Relaxed structures from a DFT study of SiH(CH3)3 adsorbed on Cu(111)

They can include metastable forms and reference structures, such as a clean host or a free molecule. Learned potentials proposed many of the starting structures, and made any amorphous part.

A slab (C3Cu64H10Si), relaxed in rev-vdW-DF2 with the first 32 atoms held:
78
Lattice="10.2041 0 0 -5.102 8.837 0 0 0 25" pbc="T T F"
Cu 1.276 0.736 6
Cu 3.826 0.736 6
Cu 6.378 0.736 6
Cu 8.929 0.736 6
Cu 0 2.946 6
Cu 2.551 2.946 6
Cu 5.102 2.946 6
Cu 7.653 2.946 6
Cu -1.276 5.155 6
Cu 1.275 5.155 6
Cu 3.826 5.155 6
Cu 6.378 5.155 6
Cu -2.551 7.364 6
Cu 0 7.364 6
Cu 2.551 7.364 6
Cu 5.102 7.364 6
Cu 0 0 8.083
Cu 2.551 0 8.083
Cu 5.102 0 8.083
Cu 7.653 0 8.083
Cu -1.276 2.209 8.083
Cu 1.275 2.209 8.083
Cu 3.826 2.209 8.083
Cu 6.378 2.209 8.083
Cu -2.551 4.418 8.083
Cu 0 4.418 8.083
Cu 2.551 4.418 8.083
Cu 5.102 4.418 8.083
Cu -3.827 6.628 8.083
Cu -1.276 6.628 8.083
Cu 1.276 6.628 8.083
Cu 3.826 6.628 8.083
Cu -0.031 1.495 10.143
Cu 2.515 1.495 10.144
Cu -1.305 3.704 10.144
Cu 1.241 3.702 10.148
Cu 3.79 3.703 10.143
Cu 6.344 3.702 10.146
Cu -0.033 5.908 10.145
Cu 2.517 5.908 10.144
Cu 5.068 5.911 10.149
Cu -3.86 8.121 10.149
Cu -1.309 8.121 10.149
Cu 3.794 8.12 10.145
Cu 5.075 1.488 10.161
Cu 7.61 1.488 10.164
Cu -2.585 5.911 10.152
Cu 1.24 8.129 10.162
Cu 1.234 0.762 12.215
Cu 3.766 0.759 12.196
Cu 8.905 0.76 12.194
Cu -0.038 2.97 12.212
Cu 2.509 2.971 12.21
Cu 5.054 2.99 12.193
Cu 7.621 2.985 12.191
Cu -1.315 5.179 12.215
Cu 1.236 5.177 12.212
Cu 3.785 5.179 12.214
Cu 6.336 5.184 12.214
Cu -2.595 7.388 12.216
Cu -0.05 7.373 12.195
Cu 2.522 7.373 12.193
Cu 5.065 7.387 12.212
Cu 6.338 0.762 12.264
H 6.103 0.706 13.981
H 7.955 2.795 15.212
H 3.602 8.621 15.283
Si 6.455 0.828 15.483
H 6.273 3.313 15.473
H 2.352 7.385 15.554
C 7.036 2.582 15.781
C 2.68 8.396 15.841
H 4.056 1.166 16.04
H -0.622 8.276 16.084
C 4.834 0.449 16.342
H 7.252 2.741 16.85
H 2.925 8.384 16.915
H 4.945 0.505 17.436

A slab (C3Cu64H10Si), relaxed in rev-vdW-DF2 with the first 32 atoms held:
78
Lattice="10.2041 0 0 -5.102 8.837 0 0 0 25" pbc="T T F"
Cu 1.276 0.736 6
Cu 3.826 0.736 6
Cu 6.378 0.736 6
Cu 8.929 0.736 6
Cu 0 2.946 6
Cu 2.551 2.946 6
Cu 5.102 2.946 6
Cu 7.653 2.946 6
Cu -1.276 5.155 6
Cu 1.275 5.155 6
Cu 3.826 5.155 6
Cu 6.378 5.155 6
Cu -2.551 7.364 6
Cu 0 7.364 6
Cu 2.551 7.364 6
Cu 5.102 7.364 6
Cu 0 0 8.083
Cu 2.551 0 8.083
Cu 5.102 0 8.083
Cu 7.653 0 8.083
Cu -1.276 2.209 8.083
Cu 1.275 2.209 8.083
Cu 3.826 2.209 8.083
Cu 6.378 2.209 8.083
Cu -2.551 4.418 8.083
Cu 0 4.418 8.083
Cu 2.551 4.418 8.083
Cu 5.102 4.418 8.083
Cu -3.827 6.628 8.083
Cu -1.276 6.628 8.083
Cu 1.276 6.628 8.083
Cu 3.826 6.628 8.083
Cu 2.518 1.492 10.146
Cu 5.068 1.493 10.149
Cu 7.619 1.492 10.147
Cu 3.795 3.704 10.143
Cu 6.341 3.704 10.143
Cu -2.588 5.912 10.143
Cu -0.034 5.912 10.146
Cu 2.52 5.913 10.145
Cu 5.068 5.911 10.148
Cu -3.861 8.117 10.144
Cu -1.31 8.12 10.15
Cu 3.793 8.117 10.146
Cu -0.035 1.5 10.161
Cu -1.302 3.697 10.162
Cu 1.232 3.698 10.163
Cu 1.241 8.12 10.152
Cu 1.247 0.745 12.194
Cu 8.876 0.746 12.194
Cu 3.789 0.759 12.214
Cu 6.333 0.76 12.216
Cu 2.528 2.969 12.193
Cu 5.061 2.971 12.214
Cu 7.591 2.968 12.193
Cu -1.322 5.197 12.194
Cu 1.24 5.195 12.194
Cu 3.787 5.18 12.21
Cu 6.335 5.18 12.208
Cu -2.593 7.388 12.215
Cu -0.042 7.392 12.216
Cu 2.51 7.388 12.217
Cu 5.062 7.386 12.212
Cu -0.04 2.971 12.261
H -0.124 2.743 13.976
H 1.941 4.556 15.302
H -1.072 5.306 15.298
H 2.449 2.864 15.505
Si -0.034 3.053 15.488
H -2.313 4.056 15.553
C 1.717 3.617 15.833
C -1.303 4.381 15.849
H 0.278 0.639 15.997
H 8.757 1.073 15.998
C -0.444 1.414 16.296
H 1.863 3.791 16.911
H -1.321 4.619 16.924
H -0.423 1.498 17.394

A slab (C3Cu64H10Si), relaxed in rev-vdW-DF2 with the first 32 atoms held:
78
Lattice="10.2041 0 0 -5.102 8.837 0 0 0 25" pbc="T T F"
Cu 1.276 0.736 6
Cu 3.826 0.736 6
Cu 6.378 0.736 6
Cu 8.929 0.736 6
Cu 0 2.946 6
Cu 2.551 2.946 6
Cu 5.102 2.946 6
Cu 7.653 2.946 6
Cu -1.276 5.155 6
Cu 1.275 5.155 6
Cu 3.826 5.155 6
Cu 6.378 5.155 6
Cu -2.551 7.364 6
Cu 0 7.364 6
Cu 2.551 7.364 6
Cu 5.102 7.364 6
Cu 0 0 8.083
Cu 2.551 0 8.083
Cu 5.102 0 8.083
Cu 7.653 0 8.083
Cu -1.276 2.209 8.083
Cu 1.275 2.209 8.083
Cu 3.826 2.209 8.083
Cu 6.378 2.209 8.083
Cu -2.551 4.418 8.083
Cu 0 4.418 8.083
Cu 2.551 4.418 8.083
Cu 5.102 4.418 8.083
Cu -3.827 6.628 8.083
Cu -1.276 6.628 8.083
Cu 1.276 6.628 8.083
Cu 3.826 6.628 8.083
Cu -0.034 1.493 10.148
Cu 2.514 1.493 10.144
Cu 5.068 1.492 10.147
Cu 7.623 1.494 10.144
Cu -1.309 3.698 10.145
Cu 1.241 3.699 10.144
Cu 3.792 3.701 10.15
Cu -2.586 5.911 10.147
Cu 2.518 5.91 10.145
Cu -3.863 8.122 10.144
Cu 3.795 8.122 10.144
Cu 6.343 3.702 10.152
Cu -0.035 5.92 10.163
Cu 5.068 5.911 10.15
Cu -1.303 8.117 10.16
Cu 1.234 8.117 10.161
Cu 1.232 0.761 12.21
Cu 3.777 0.779 12.194
Cu 6.345 0.777 12.193
Cu 8.889 0.76 12.211
Cu -0.041 2.967 12.211
Cu 2.508 2.97 12.215
Cu 5.06 2.973 12.216
Cu 7.612 2.969 12.216
Cu -1.328 5.165 12.193
Cu 1.245 5.165 12.195
Cu 3.788 5.177 12.215
Cu 6.332 5.177 12.216
Cu -2.613 7.384 12.194
Cu 2.528 7.384 12.194
Cu 5.06 7.388 12.215
Cu -0.041 7.387 12.255
H -0.129 7.581 13.968
H 0.359 4.917 15.351
H -1.38 5.282 15.447
H 2.453 7.219 15.464
Si -0.028 7.371 15.496
H 7.026 0.068 15.671
C -0.388 5.566 15.833
H -2.332 8.244 15.822
H 3.965 0.723 15.901
C 1.715 7.865 15.965
C -1.333 8.517 16.196
H -0.371 5.363 16.916
H 1.868 7.779 17.053
H -1.354 8.469 17.296

A slab (C3Cu64H10Si), relaxed in rev-vdW-DF2 with the first 32 atoms held:
78
Lattice="10.2041 0 0 -5.102 8.837 0 0 0 25" pbc="T T F"
Cu 1.276 0.736 6
Cu 3.826 0.736 6
Cu 6.378 0.736 6
Cu 8.929 0.736 6
Cu 0 2.946 6
Cu 2.551 2.946 6
Cu 5.102 2.946 6
Cu 7.653 2.946 6
Cu -1.276 5.155 6
Cu 1.275 5.155 6
Cu 3.826 5.155 6
Cu 6.378 5.155 6
Cu -2.551 7.364 6
Cu 0 7.364 6
Cu 2.551 7.364 6
Cu 5.102 7.364 6
Cu 0 0 8.083
Cu 2.551 0 8.083
Cu 5.102 0 8.083
Cu 7.653 0 8.083
Cu -1.276 2.209 8.083
Cu 1.275 2.209 8.083
Cu 3.826 2.209 8.083
Cu 6.378 2.209 8.083
Cu -2.551 4.418 8.083
Cu 0 4.418 8.083
Cu 2.551 4.418 8.083
Cu 5.102 4.418 8.083
Cu -3.827 6.628 8.083
Cu -1.276 6.628 8.083
Cu 1.276 6.628 8.083
Cu 3.826 6.628 8.083
Cu 5.07 1.494 10.145
Cu 7.617 1.495 10.143
Cu -1.313 3.703 10.143
Cu 1.241 3.702 10.147
Cu 3.796 3.703 10.145
Cu 6.343 3.702 10.148
Cu -2.586 5.908 10.143
Cu -0.034 5.911 10.149
Cu 5.068 5.907 10.145
Cu -1.309 8.12 10.146
Cu 1.241 8.121 10.15
Cu 3.792 8.12 10.146
Cu -0.026 1.488 10.163
Cu 2.51 1.49 10.16
Cu 2.517 5.912 10.152
Cu -3.861 8.129 10.162
Cu 3.805 0.759 12.194
Cu 6.337 0.761 12.215
Cu 8.869 0.758 12.195
Cu -0.05 2.987 12.193
Cu 2.516 2.988 12.193
Cu 5.062 2.971 12.212
Cu 7.609 2.97 12.209
Cu -1.318 5.179 12.214
Cu 1.233 5.183 12.216
Cu 3.785 5.179 12.216
Cu 6.337 5.177 12.211
Cu -2.583 7.372 12.194
Cu -0.038 7.386 12.214
Cu 2.506 7.388 12.216
Cu 5.049 7.376 12.193
Cu 1.234 0.76 12.259
H 1.45 0.798 13.974
H -0.972 2.029 15.329
H 4.583 7.788 15.348
Si 1.169 0.772 15.494
H 0.404 3.14 15.528
H -3.987 7.12 15.568
H 3.292 1.986 15.943
C -0.015 2.176 15.854
C 5.539 7.929 15.877
H 3.55 0.226 15.957
C 2.858 1.026 16.262
H -0.224 2.24 16.934
H 5.35 7.825 16.958
H 2.797 1.026 17.361

A slab (C3Cu64H10Si), relaxed in rev-vdW-DF2 with the first 32 atoms held:
78
Lattice="10.2041 0 0 -5.102 8.837 0 0 0 25" pbc="T T F"
Cu 1.276 0.736 6
Cu 3.826 0.736 6
Cu 6.378 0.736 6
Cu 8.929 0.736 6
Cu 0 2.946 6
Cu 2.551 2.946 6
Cu 5.102 2.946 6
Cu 7.653 2.946 6
Cu -1.276 5.155 6
Cu 1.275 5.155 6
Cu 3.826 5.155 6
Cu 6.378 5.155 6
Cu -2.551 7.364 6
Cu 0 7.364 6
Cu 2.551 7.364 6
Cu 5.102 7.364 6
Cu 0 0 8.083
Cu 2.551 0 8.083
Cu 5.102 0 8.083
Cu 7.653 0 8.083
Cu -1.276 2.209 8.083
Cu 1.275 2.209 8.083
Cu 3.826 2.209 8.083
Cu 6.378 2.209 8.083
Cu -2.551 4.418 8.083
Cu 0 4.418 8.083
Cu 2.551 4.418 8.083
Cu 5.102 4.418 8.083
Cu -3.827 6.628 8.083
Cu -1.276 6.628 8.083
Cu 1.276 6.628 8.083
Cu 3.826 6.628 8.083
Cu -0.034 1.492 10.147
Cu 5.069 1.492 10.146
Cu 7.619 1.493 10.149
Cu -1.311 3.704 10.143
Cu 6.346 3.704 10.143
Cu -2.585 5.911 10.147
Cu -0.037 5.912 10.143
Cu 2.517 5.912 10.146
Cu 5.071 5.913 10.145
Cu -3.86 8.117 10.146
Cu -1.31 8.118 10.144
Cu 1.241 8.12 10.15
Cu 2.516 1.5 10.161
Cu 1.249 3.697 10.163
Cu 3.783 3.698 10.163
Cu 3.792 8.12 10.152
Cu 1.222 0.746 12.195
Cu 3.798 0.745 12.194
Cu 6.34 0.759 12.214
Cu 8.884 0.76 12.216
Cu -0.061 2.968 12.193
Cu 5.08 2.969 12.192
Cu 7.612 2.971 12.214
Cu -1.318 5.18 12.208
Cu 1.229 5.197 12.194
Cu 3.791 5.195 12.193
Cu 6.338 5.18 12.21
Cu -2.591 7.386 12.212
Cu -0.041 7.388 12.214
Cu 2.509 7.392 12.216
Cu 5.061 7.388 12.217
Cu 2.511 2.971 12.263
H 2.447 2.737 13.979
H 4.389 4.714 15.264
H 1.329 5.252 15.272
Si 2.523 3.08 15.485
H 5.014 3.065 15.494
H 0.18 3.922 15.546
C 4.232 3.771 15.811
C 1.166 4.32 15.834
H 3.007 0.703 16.031
H 1.256 1.015 16.046
C 2.236 1.43 16.325
H 4.368 3.973 16.886
H 1.135 4.569 16.907
H 2.265 1.535 17.421
